Relaxed structures: P63/mmc MoS2(0001) on P63mc InN(11-20)

4 cells of MoS2(0001) on 1 of InN(11-20), with [1-100] along [0001]; the film is strained by +4.1% and −3.4% in the plane and +0.5% along its normal. The learned potential PET-MAD placed the film on the substrate, for up to three pairs of terminations. DFT then relaxed up to 6 Å on each side of the interface, with the rest of the substrate held and the rest of the film rigid, and the same atoms of each slab alone.

The interface (26 In, 16 Mo, 26 N and 32 S atoms), relaxed in r2SCAN+rVV10:
100
Lattice="5.723 0 0 0 6.1322 0 0 0 60.48" pbc="T T F"
N 0.712 1.997 7.456
N 3.573 4.13 7.459
In 2.737 2.245 7.705
In 5.599 3.882 7.708
In 0.01 0.993 9.208
In 2.872 5.137 9.21
N 3.57 1.031 9.253
N 0.709 5.1 9.254
N 0.695 2.032 11.009
In 2.865 2.053 11.047
In 0.003 4.077 11.048
N 3.556 4.099 11.01
In 0.011 1.022 12.789
N 3.566 1.022 12.789
N 0.705 5.11 12.789
In 2.872 5.11 12.789
N 0.705 2.044 14.559
In 2.872 2.044 14.559
In 0.011 4.088 14.559
N 3.566 4.088 14.559
In 0.011 1.022 16.329
N 3.566 1.022 16.329
N 0.705 5.11 16.329
In 2.872 5.11 16.329
N 0.705 2.044 18.1
In 2.872 2.044 18.1
In 0.011 4.088 18.1
N 3.566 4.088 18.1
In 0.011 1.022 19.87
N 3.566 1.022 19.87
N 0.705 5.11 19.87
In 2.872 5.11 19.87
N 0.705 2.044 21.64
In 2.872 2.044 21.64
In 0.011 4.088 21.64
N 3.566 4.088 21.64
In 0.011 1.022 23.41
N 3.566 1.022 23.41
N 0.705 5.11 23.41
In 2.872 5.11 23.41
N 0.701 2.036 25.179
In 2.867 2.055 25.159
In 0.005 4.079 25.16
N 3.562 4.098 25.179
N 3.575 1.026 26.941
N 0.713 5.11 26.942
In 0.011 1.002 26.972
In 2.872 5.134 26.972
In 2.764 2.208 28.524
In 5.625 3.929 28.526
N 0.712 2.013 28.706
N 3.572 4.125 28.708
S 5.712 0.771 31.375
S 2.863 2.295 31.407
S 0.002 3.871 31.407
S 2.85 5.396 31.375
Mo 4.758 2.306 32.933
Mo 1.896 3.86 32.933
Mo 1.868 0.773 32.951
Mo 4.73 5.393 32.951
S 5.71 0.784 34.501
S 2.863 2.316 34.483
S 0.002 3.85 34.482
S 2.848 5.381 34.501
S 1.84 0.785 37.594
S 4.701 2.318 37.594
S 1.84 3.851 37.594
S 4.701 5.384 37.594
Mo 5.672 0.785 39.148
Mo 2.811 2.318 39.148
Mo 5.672 3.851 39.148
Mo 2.811 5.384 39.148
S 1.839 0.785 40.702
S 4.7 2.318 40.702
S 1.839 3.851 40.702
S 4.7 5.384 40.702
S 5.668 0.783 43.823
S 2.806 2.316 43.823
S 5.668 3.849 43.823
S 2.806 5.382 43.823
Mo 1.835 0.782 45.378
Mo 4.697 2.315 45.378
Mo 1.835 3.848 45.378
Mo 4.697 5.381 45.378
S 5.667 0.782 46.933
S 2.806 2.315 46.933
S 5.667 3.848 46.933
S 2.806 5.381 46.933
S 1.826 0.778 49.992
S 4.688 2.311 49.992
S 1.826 3.844 49.992
S 4.688 5.377 49.992
Mo 5.66 0.777 51.546
Mo 2.798 2.31 51.546
Mo 5.66 3.843 51.546
Mo 2.798 5.376 51.546
S 1.828 0.777 53.099
S 4.69 2.311 53.099
S 1.828 3.844 53.099
S 4.69 5.377 53.099

The strained slab of P63/mmc MoS2(0001) alone (16 Mo and 32 S atoms), relaxed in r2SCAN+rVV10:
48
Lattice="5.723 0 0 0 6.1322 0 0 0 35.84" pbc="T T F"
S 0.006 0.788 7.071
S 2.868 2.321 7.071
S 0.006 3.854 7.071
S 2.868 5.388 7.071
Mo 1.895 0.789 8.621
Mo 4.757 2.321 8.621
Mo 1.895 3.855 8.621
Mo 4.757 5.388 8.621
S 0.007 0.788 10.171
S 2.868 2.321 10.171
S 0.007 3.854 10.171
S 2.868 5.387 10.171
S 1.889 0.784 13.251
S 4.751 2.317 13.251
S 1.889 3.85 13.251
S 4.751 5.383 13.251
Mo 5.721 0.784 14.804
Mo 2.86 2.317 14.804
Mo 5.721 3.85 14.804
Mo 2.86 5.383 14.804
S 1.889 0.784 16.358
S 4.75 2.317 16.358
S 1.889 3.85 16.358
S 4.75 5.383 16.358
S 5.717 0.782 19.48
S 2.856 2.315 19.48
S 5.717 3.848 19.48
S 2.856 5.381 19.48
Mo 1.885 0.781 21.034
Mo 4.746 2.314 21.034
Mo 1.885 3.847 21.034
Mo 4.746 5.38 21.034
S 5.717 0.781 22.589
S 2.855 2.314 22.589
S 5.717 3.847 22.589
S 2.855 5.38 22.589
S 1.876 0.777 25.648
S 4.737 2.31 25.648
S 1.876 3.843 25.648
S 4.737 5.376 25.648
Mo 5.709 0.776 27.202
Mo 2.848 2.309 27.202
Mo 5.709 3.842 27.202
Mo 2.848 5.375 27.202
S 1.878 0.776 28.755
S 4.739 2.309 28.755
S 1.878 3.843 28.755
S 4.739 5.376 28.755
